Relaxed structures: P-3m1 TiTe2(0001) on Ia-3 La2O3(110)

15 cells of TiTe2(0001) on 2 of La2O3(110), with [4-510] along [1-1-1]; the film is strained by −0.1% and −2.1% in the plane and +1.4% along its normal. The learned potential PET-MAD placed the film on the substrate, for up to three pairs of terminations. DFT then relaxed up to 6 Å on each side of the interface, with the rest of the substrate held and the rest of the film rigid, and the same atoms of each slab alone.

The interface (80 La, 120 O, 60 Te and 30 Ti atoms), relaxed in r2SCAN+rVV10:
290
Lattice="9.8162 0 0 3.2721 18.5096 0 0 0 44.8" pbc="T T F"
La 4.711 0.272 6.828
O 4.1 2.507 6.84
O 0.89 4.561 6.772
La 11.255 9.527 6.828
O 10.644 11.761 6.84
O 7.434 13.815 6.772
O 7.115 6.402 6.972
La 4.948 6.988 7.033
O 3.843 15.656 6.972
La 11.492 16.243 7.033
La 1.665 2.4 7.06
O 2.652 7.501 7.052
La 8.209 11.655 7.06
O 9.196 16.756 7.052
La 8.451 4.477 7.219
La 5.179 13.732 7.219
O 9.157 2.122 7.309
O 5.885 11.377 7.309
O 2.568 0.045 7.383
O 9.112 9.3 7.383
La 1.816 5.771 8.549
La 8.36 15.025 8.549
O 5.628 8.332 8.715
O 12.172 17.586 8.715
O 5.627 0.937 8.802
O 4.325 5.663 8.756
La 8.02 7.83 8.838
O 2.355 10.192 8.802
O 10.869 14.918 8.756
La 4.748 17.084 8.838
La 4.753 3.272 8.935
La 11.297 12.527 8.935
O 7.13 3.611 9.031
O 9.265 5.779 9.032
O 3.858 12.866 9.031
O 5.993 15.034 9.032
La 8.031 1.32 9.146
O 2.262 3.368 9.08
La 4.759 10.575 9.146
O 8.806 12.623 9.08
O 9.029 9.168 10.63
O 5.756 18.423 10.63
O 2.236 6.903 10.695
La 4.723 7.082 10.727
O 8.781 16.157 10.695
La 11.268 16.337 10.727
La 4.898 0.006 10.933
O 9.284 2.456 10.853
La 8.2 4.638 10.933
La 11.442 9.261 10.933
O 6.012 11.711 10.853
La 4.928 13.893 10.933
O 7.094 6.813 10.983
O 3.822 16.067 10.983
La 1.826 2.185 11.143
O 4.312 2.358 11.143
La 8.37 11.44 11.143
O 10.856 11.613 11.143
O 7.343 0.053 11.226
O 4.071 9.308 11.226
La 8.367 7.966 12.684
La 5.095 17.221 12.684
O 7.095 3.458 12.755
O 9.265 5.642 12.845
O 4.314 5.945 12.77
O 3.823 12.713 12.755
O 5.993 14.896 12.845
O 10.858 15.2 12.77
La 8.367 1.421 12.913
La 1.823 6.048 12.913
La 5.095 10.675 12.913
La 8.367 15.303 12.913
O 2.231 3.675 12.981
O 8.775 12.929 12.981
O 0.895 0.901 13.07
La 4.722 3.602 13.141
O 10.711 8.362 13.056
O 7.439 10.156 13.07
La 11.266 12.857 13.141
O 7.439 17.617 13.056
O 4.167 9.246 14.616
O 10.711 18.501 14.616
La 7.994 4.759 14.688
O 7.328 7.166 14.706
La 4.722 14.014 14.688
O 4.056 16.421 14.706
O 4.056 2.019 14.827
O 10.601 11.274 14.827
La 1.636 2.314 14.916
La 4.908 6.941 14.916
La 8.18 11.569 14.916
La 11.452 16.196 14.916
O 9.032 2.609 15.006
O 5.76 11.864 15.006
O 2.488 6.716 15.127
La 1.823 9.123 15.145
O 9.032 15.971 15.127
La 8.367 18.378 15.145
O 5.649 4.636 15.217
O 12.193 13.891 15.217
La 8.367 1.025 16.692
La 5.095 10.28 16.692
O 2.377 3.726 16.763
O 8.921 5.52 16.777
O 8.921 12.981 16.763
O 5.649 14.775 16.777
O 1.041 0.953 16.852
La 4.722 3.207 16.92
La 7.994 7.834 16.92
O 7.586 10.208 16.852
La 11.266 12.462 16.92
La 4.722 17.089 16.92
O 10.367 8.241 16.988
O 7.095 17.495 16.988
O 5.993 1.169 17.078
La 1.45 5.916 17.148
O 5.503 7.937 17.063
O 2.721 10.424 17.078
La 7.994 15.171 17.148
O 12.047 17.192 17.063
O 5.76 4.558 18.624
O 2.488 13.812 18.624
O 8.775 2.271 18.713
La 1.45 2.446 18.695
O 5.503 11.525 18.713
La 7.994 11.7 18.695
O 2.721 7.071 18.834
O 9.265 16.326 18.834
La 4.908 0 18.924
La 8.18 4.627 18.924
La 1.636 9.255 18.924
La 4.908 13.882 18.924
O 3.823 2.184 19.013
O 10.367 11.438 19.013
O 7.586 6.984 19.134
O 4.314 16.239 19.134
O 10.601 4.697 19.224
La 5.095 6.809 19.152
O 7.328 13.952 19.224
La 11.639 16.064 19.152
La 5.107 3.355 20.713
La 11.644 12.608 20.702
O 1.05 1.311 20.796
O 10.354 8.066 20.752
O 2.731 10.264 20.845
O 7.586 10.559 20.781
O 7.075 17.334 20.757
O 6.004 1.009 20.859
La 8.365 1.435 20.929
La 1.842 6.032 20.923
La 5.086 10.683 20.921
La 8.375 15.294 20.915
O 5.516 8.319 20.965
O 12.055 17.575 20.968
O 7.463 3.773 21.093
O 4.175 5.538 21.063
La 7.978 8.23 21.121
O 4.181 13.026 21.079
O 10.708 14.791 21.06
La 4.698 17.49 21.13
La 4.727 0.091 22.701
O 4.049 2.497 22.704
O 0.97 4.595 22.693
La 11.279 9.342 22.688
O 10.577 11.754 22.678
O 7.492 13.854 22.668
O 7.337 6.702 22.896
O 4.039 15.955 22.893
La 1.639 2.293 22.986
La 4.879 6.986 22.992
O 2.472 7.208 23.005
La 8.162 11.543 22.962
La 11.401 16.216 22.988
O 8.998 16.464 23.002
O 5.734 11.366 23.15
O 9.031 2.097 23.164
La 8.374 4.532 23.247
La 5.075 13.783 23.225
O 8.928 9.239 23.277
O 5.64 18.48 23.313
O 4.265 5.384 24.527
O 10.761 14.636 24.546
O 5.793 0.905 24.643
O 5.777 8.553 24.62
O 2.522 10.158 24.608
La 8.38 14.809 24.632
O 12.277 17.75 24.639
La 1.871 5.567 24.658
La 4.723 3.17 24.846
O 7.07 3.496 24.82
La 7.988 7.856 24.802
La 11.236 12.431 24.812
O 3.755 12.759 24.806
La 4.675 17.082 24.817
O 9.389 6.063 24.93
O 6.067 15.281 24.912
La 7.932 1.277 25.017
O 2.293 3.272 25.045
La 4.64 10.585 25.021
O 8.789 12.508 25.005
Te 1.586 7.624 27.948
Te 8.571 10.088 27.924
Te 5.756 12.571 27.914
Te 9.268 13.767 27.949
Te 2.923 15.014 27.886
Te 6.441 16.265 27.948
Te 9.9 17.495 27.921
Te 0.292 0.247 27.956
Te 3.766 1.45 27.966
Te 7.243 2.72 28.045
Te 0.925 3.906 27.951
Te 4.425 5.157 27.986
Te 7.914 6.338 28.003
Te 5.091 8.792 28.012
Te 2.288 11.284 28.003
Ti 7.157 14.215 29.638
Ti 10.654 15.445 29.65
Ti 4.314 16.667 29.636
Ti 7.984 0.621 29.694
Ti 1.664 1.902 29.694
Ti 5.126 3.105 29.724
Ti 8.662 4.339 29.729
Ti 2.3 5.551 29.677
Ti 5.798 6.782 29.738
Ti 9.288 8.027 29.683
Ti 2.97 9.252 29.717
Ti 6.466 10.51 29.671
Ti 9.955 11.743 29.666
Ti 3.67 13.002 29.664
Ti 7.799 17.919 29.686
Te 5.881 1.045 31.414
Te 9.371 2.268 31.414
Te 3.026 3.527 31.423
Te 6.537 4.742 31.435
Te 10.028 6.01 31.414
Te 3.682 7.209 31.42
Te 7.19 8.476 31.401
Te 10.672 9.7 31.392
Te 4.364 10.944 31.383
Te 7.856 12.168 31.372
Te 11.357 13.401 31.365
Te 5.044 14.641 31.365
Te 8.53 15.857 31.369
Te 12.02 17.086 31.373
Te 5.664 18.324 31.374
Te 0.273 0.251 34.674
Te 3.763 1.485 34.674
Te 7.253 2.719 34.674
Te 0.927 3.953 34.674
Te 4.418 5.186 34.674
Te 7.908 6.42 34.674
Te 1.582 7.654 34.674
Te 5.072 8.888 34.674
Te 8.562 10.122 34.674
Te 2.236 11.356 34.674
Te 5.726 12.59 34.674
Te 9.216 13.824 34.674
Te 2.891 15.058 34.674
Te 6.381 16.292 34.674
Te 9.871 17.526 34.674
Ti 7.979 0.682 36.395
Ti 1.653 1.916 36.395
Ti 5.143 3.15 36.395
Ti 8.633 4.384 36.395
Ti 2.307 5.618 36.395
Ti 5.798 6.852 36.395
Ti 9.288 8.085 36.395
Ti 2.962 9.319 36.395
Ti 6.452 10.553 36.395
Ti 9.942 11.787 36.395
Ti 3.616 13.021 36.395
Ti 7.106 14.255 36.395
Ti 10.597 15.489 36.395
Ti 4.271 16.723 36.395
Ti 7.761 17.957 36.395
Te 5.868 1.094 38.126
Te 9.358 2.328 38.126
Te 3.033 3.562 38.126
Te 6.523 4.796 38.126
Te 10.013 6.03 38.126
Te 3.687 7.264 38.126
Te 7.177 8.498 38.126
Te 10.667 9.732 38.126
Te 4.341 10.966 38.126
Te 7.832 12.2 38.126
Te 11.322 13.434 38.126
Te 4.996 14.668 38.126
Te 8.486 15.902 38.126
Te 11.976 17.136 38.126
Te 5.65 18.369 38.126

The strained slab of P-3m1 TiTe2(0001) alone (60 Te and 30 Ti atoms), relaxed in r2SCAN+rVV10:
90
Lattice="9.8162 0 0 3.2721 18.5096 0 0 0 24" pbc="T T F"
Te 0.287 0.215 6.931
Te 3.778 1.448 6.93
Te 7.268 2.683 6.93
Te 0.942 3.917 6.93
Te 4.432 5.151 6.931
Te 7.922 6.386 6.932
Te 1.596 7.62 6.932
Te 5.086 8.855 6.933
Te 8.576 10.09 6.933
Te 2.249 11.324 6.933
Te 5.739 12.558 6.933
Te 9.229 13.792 6.932
Te 2.904 15.025 6.932
Te 6.394 16.258 6.931
Te 9.885 17.491 6.931
Ti 7.993 0.633 8.659
Ti 1.668 1.867 8.658
Ti 5.158 3.102 8.657
Ti 8.649 4.335 8.658
Ti 2.322 5.569 8.658
Ti 5.813 6.805 8.658
Ti 9.302 8.039 8.658
Ti 2.975 9.274 8.659
Ti 6.465 10.509 8.66
Ti 9.956 11.743 8.66
Ti 3.63 12.977 8.661
Ti 7.121 14.21 8.661
Ti 10.611 15.444 8.66
Ti 4.285 16.676 8.659
Ti 7.775 17.91 8.659
Te 5.882 1.058 10.365
Te 9.373 2.292 10.365
Te 3.047 3.526 10.364
Te 6.537 4.76 10.363
Te 10.027 5.995 10.363
Te 3.7 7.229 10.364
Te 7.19 8.464 10.365
Te 10.68 9.698 10.366
Te 4.354 10.933 10.366
Te 7.844 12.166 10.367
Te 11.335 13.4 10.368
Te 5.009 14.635 10.368
Te 8.499 15.868 10.367
Te 11.99 17.101 10.367
Te 5.664 18.335 10.367
Te 0.277 0.255 13.6
Te 3.767 1.489 13.6
Te 7.257 2.723 13.6
Te 0.931 3.957 13.6
Te 4.422 5.191 13.6
Te 7.912 6.425 13.6
Te 1.586 7.659 13.6
Te 5.076 8.893 13.6
Te 8.566 10.127 13.6
Te 2.24 11.361 13.6
Te 5.73 12.595 13.6
Te 9.221 13.829 13.6
Te 2.895 15.063 13.6
Te 6.385 16.297 13.6
Te 9.875 17.531 13.6
Ti 7.983 0.686 15.321
Ti 1.657 1.921 15.321
Ti 5.147 3.154 15.321
Ti 8.637 4.388 15.321
Ti 2.312 5.622 15.321
Ti 5.802 6.856 15.321
Ti 9.292 8.09 15.321
Ti 2.966 9.324 15.321
Ti 6.456 10.558 15.321
Ti 9.946 11.792 15.321
Ti 3.62 13.026 15.321
Ti 7.111 14.26 15.321
Ti 10.601 15.494 15.321
Ti 4.275 16.728 15.321
Ti 7.765 17.962 15.321
Te 5.872 1.099 17.053
Te 9.363 2.333 17.053
Te 3.037 3.567 17.053
Te 6.527 4.801 17.053
Te 10.017 6.035 17.053
Te 3.691 7.269 17.053
Te 7.181 8.502 17.053
Te 10.671 9.736 17.053
Te 4.345 10.97 17.053
Te 7.836 12.204 17.053
Te 11.326 13.438 17.053
Te 5 14.672 17.053
Te 8.49 15.906 17.053
Te 11.98 17.14 17.053
Te 5.654 18.374 17.053

The interface (80 La, 120 O, 60 Te and 30 Ti atoms), relaxed in r2SCAN+rVV10:
290
Lattice="9.8162 0 0 3.2721 18.5096 0 0 0 44.8" pbc="T T F"
O 5.573 0.933 6.836
La 1.867 5.608 6.785
O 2.301 10.188 6.836
La 8.412 14.863 6.785
O 5.866 8.563 6.882
O 12.41 17.818 6.882
La 4.71 3.201 7.025
O 4.21 5.542 6.968
La 7.981 7.83 6.993
La 11.254 12.456 7.025
O 10.754 14.797 6.968
La 4.709 17.085 6.993
O 9.386 5.976 7.076
O 6.114 15.231 7.076
La 7.859 1.274 7.187
O 2.182 3.456 7.189
La 4.586 10.528 7.187
O 8.727 12.711 7.189
O 6.941 3.511 7.283
O 3.669 12.766 7.283
O 8.988 9.176 8.501
O 5.716 18.431 8.501
La 4.751 7.072 8.583
La 11.295 16.327 8.583
O 2.235 6.875 8.666
O 8.779 16.13 8.666
O 9.24 2.401 8.811
La 8.243 4.601 8.806
O 5.968 11.656 8.811
La 4.971 13.856 8.806
O 7.155 6.83 8.906
La 11.42 9.248 8.857
O 3.883 16.084 8.906
La 8.148 18.503 8.857
La 1.767 2.192 9.119
O 4.268 2.349 9.138
La 8.311 11.447 9.119
O 10.812 11.604 9.138
O 7.274 0.117 9.153
O 4.002 9.372 9.153
O 7.106 3.474 10.729
O 4.337 5.976 10.719
La 8.363 7.955 10.697
O 3.834 12.729 10.729
O 10.881 15.23 10.719
La 5.091 17.21 10.697
O 9.273 5.659 10.839
O 6.001 14.914 10.839
La 8.341 1.429 10.894
La 1.822 6.041 10.896
La 5.069 10.683 10.894
La 8.367 15.296 10.896
O 0.886 0.883 11.046
O 2.224 3.686 10.967
O 10.682 8.359 11.031
O 7.43 10.138 11.046
O 8.768 12.94 10.967
O 7.41 17.614 11.031
La 4.739 3.617 11.104
La 11.283 12.872 11.104
La 7.994 4.759 12.648
O 4.167 9.246 12.576
La 4.722 14.014 12.648
O 10.711 18.501 12.576
O 7.328 7.166 12.665
O 4.056 16.421 12.665
O 4.056 2.019 12.786
O 10.601 11.274 12.786
La 1.636 2.314 12.876
La 4.908 6.941 12.876
La 8.18 11.569 12.876
La 11.452 16.196 12.876
O 9.032 2.609 12.965
O 5.76 11.864 12.965
O 2.488 6.716 13.087
La 1.823 9.123 13.104
O 9.032 15.971 13.087
La 8.367 18.378 13.104
O 5.649 4.636 13.176
O 12.193 13.891 13.176
La 8.367 1.025 14.651
O 2.377 3.726 14.722
O 8.921 5.52 14.737
La 5.095 10.28 14.651
O 8.921 12.981 14.722
O 5.649 14.775 14.737
O 1.041 0.953 14.812
O 7.586 10.208 14.812
La 4.722 3.207 14.88
La 7.994 7.834 14.88
O 10.367 8.241 14.948
La 11.266 12.462 14.88
La 4.722 17.089 14.88
O 7.095 17.495 14.948
O 5.993 1.169 15.037
O 5.503 7.937 15.023
O 2.721 10.424 15.037
O 12.047 17.192 15.023
La 1.45 5.916 15.108
La 7.994 15.171 15.108
O 5.76 4.558 16.583
O 2.488 13.812 16.583
O 8.775 2.271 16.673
La 1.45 2.446 16.655
O 5.503 11.525 16.673
La 7.994 11.7 16.655
O 2.721 7.071 16.794
O 9.265 16.326 16.794
La 4.908 0 16.883
La 8.18 4.627 16.883
La 1.636 9.255 16.883
La 4.908 13.882 16.883
O 3.823 2.184 16.973
O 10.367 11.438 16.973
La 5.095 6.809 17.112
O 7.586 6.984 17.094
La 11.639 16.064 17.112
O 4.314 16.239 17.094
O 10.601 4.697 17.184
O 7.328 13.952 17.184
O 1.041 1.318 18.744
La 5.095 3.339 18.659
O 10.367 8.085 18.73
O 7.586 10.572 18.744
La 11.639 12.594 18.659
O 7.095 17.34 18.73
O 5.993 1.014 18.819
O 2.721 10.269 18.819
La 8.367 1.421 18.887
La 1.823 6.048 18.887
La 5.095 10.675 18.887
La 8.367 15.303 18.887
O 7.439 3.735 19.03
O 4.167 5.529 19.045
O 5.503 8.302 18.955
O 4.167 12.99 19.03
O 10.711 14.783 19.045
O 12.047 17.557 18.955
La 7.994 8.23 19.116
La 4.722 17.485 19.116
O 0.876 4.613 20.586
O 7.418 13.875 20.584
La 4.711 0.136 20.667
O 4.055 2.535 20.677
La 11.264 9.393 20.66
O 10.603 11.79 20.667
O 7.34 6.635 20.82
O 4.05 15.897 20.828
La 1.634 2.29 20.898
La 4.918 6.955 20.878
La 8.186 11.553 20.879
La 11.449 16.216 20.884
O 2.495 7.247 20.954
O 9.03 16.502 20.956
O 9.018 2.074 21.115
La 8.38 4.482 21.102
O 5.761 11.339 21.102
La 5.105 13.748 21.094
O 8.909 9.253 21.175
O 5.63 18.498 21.18
La 1.857 5.687 22.663
O 2.419 10.178 22.741
La 8.382 14.934 22.663
O 5.658 0.923 22.768
O 4.314 5.608 22.788
O 5.644 8.342 22.786
O 10.835 14.865 22.792
O 12.156 17.593 22.811
La 4.758 3.246 22.897
La 11.313 12.51 22.88
O 2.298 3.321 23.02
La 7.996 7.827 22.964
O 8.838 12.556 23.011
O 3.893 12.887 23.029
La 4.689 17.081 22.979
O 7.152 3.644 23.056
O 9.277 5.766 23.097
O 5.984 15.029 23.097
La 8.052 1.304 23.244
La 4.814 10.567 23.229
O 2.468 0.14 24.391
O 9.077 9.352 24.406
O 2.286 7.051 24.487
O 8.78 16.302 24.484
O 9.472 2.635 24.595
La 4.702 7.134 24.608
O 6.218 11.892 24.634
La 11.202 16.376 24.632
La 4.928 0.049 24.806
La 8.243 4.661 24.782
O 6.972 6.541 24.787
La 1.705 9.294 24.768
La 4.96 13.893 24.775
O 3.644 15.753 24.804
La 1.932 2.218 24.985
O 4.27 2.389 25.027
La 8.498 11.429 24.96
O 10.846 11.659 24.982
O 7.248 0.048 25.127
O 4.038 9.318 25.09
Te 5.879 1.813 27.938
Te 3.023 4.28 27.927
Te 6.479 5.497 27.935
Te 9.982 6.745 27.893
Te 3.628 7.984 27.938
Te 7.138 9.204 27.875
Te 4.323 11.662 27.881
Te 11.319 14.147 27.903
Te 11.989 17.875 27.939
Te 2.397 0.546 28.014
Te 9.354 3.026 27.965
Te 10.617 10.476 27.968
Te 7.789 12.982 27.981
Te 4.994 15.433 27.985
Te 8.49 16.617 27.966
Ti 5.748 7.556 29.618
Ti 9.22 8.785 29.643
Ti 2.936 10.027 29.632
Ti 6.403 11.246 29.631
Ti 3.611 13.725 29.642
Ti 4.531 0.172 29.695
Ti 7.974 1.369 29.672
Ti 1.651 2.638 29.688
Ti 5.129 3.831 29.668
Ti 8.602 5.093 29.651
Ti 2.257 6.328 29.664
Ti 9.94 12.508 29.664
Ti 7.11 15.002 29.724
Ti 10.617 16.215 29.653
Ti 4.256 17.434 29.716
Te 1.539 8.378 31.35
Te 5.037 9.6 31.346
Te 8.526 10.842 31.343
Te 0.267 0.985 31.4
Te 3.758 2.21 31.399
Te 7.245 3.441 31.374
Te 0.897 4.681 31.38
Te 4.391 5.905 31.353
Te 7.86 7.138 31.352
Te 2.223 12.072 31.358
Te 5.713 13.292 31.365
Te 9.228 14.55 31.385
Te 2.887 15.747 31.385
Te 6.382 17.035 31.417
Te 9.892 18.235 31.402
Te 2.38 0.538 34.652
Te 5.87 1.772 34.652
Te 9.36 3.006 34.652
Te 3.034 4.24 34.652
Te 6.525 5.474 34.652
Te 10.015 6.708 34.652
Te 3.689 7.942 34.652
Te 7.179 9.176 34.652
Te 10.669 10.41 34.652
Te 4.343 11.643 34.652
Te 7.833 12.877 34.652
Te 11.324 14.112 34.652
Te 4.998 15.345 34.652
Te 8.488 16.579 34.652
Te 11.978 17.813 34.652
Ti 4.49 0.107 36.373
Ti 7.98 1.341 36.373
Ti 1.654 2.575 36.373
Ti 5.144 3.809 36.373
Ti 8.635 5.043 36.373
Ti 2.309 6.277 36.373
Ti 5.799 7.511 36.373
Ti 9.289 8.745 36.373
Ti 2.963 9.978 36.373
Ti 6.453 11.212 36.373
Ti 9.943 12.446 36.373
Ti 3.617 13.68 36.373
Ti 7.108 14.914 36.373
Ti 10.598 16.148 36.373
Ti 4.272 17.382 36.373
Te 0.275 0.928 38.105
Te 3.765 2.162 38.105
Te 7.255 3.396 38.105
Te 0.929 4.63 38.105
Te 4.419 5.864 38.105
Te 7.91 7.098 38.105
Te 1.583 8.332 38.105
Te 5.074 9.566 38.105
Te 8.564 10.8 38.105
Te 2.238 12.034 38.105
Te 5.728 13.268 38.105
Te 9.218 14.502 38.105
Te 2.892 15.736 38.105
Te 6.383 16.97 38.105
Te 9.873 18.204 38.105
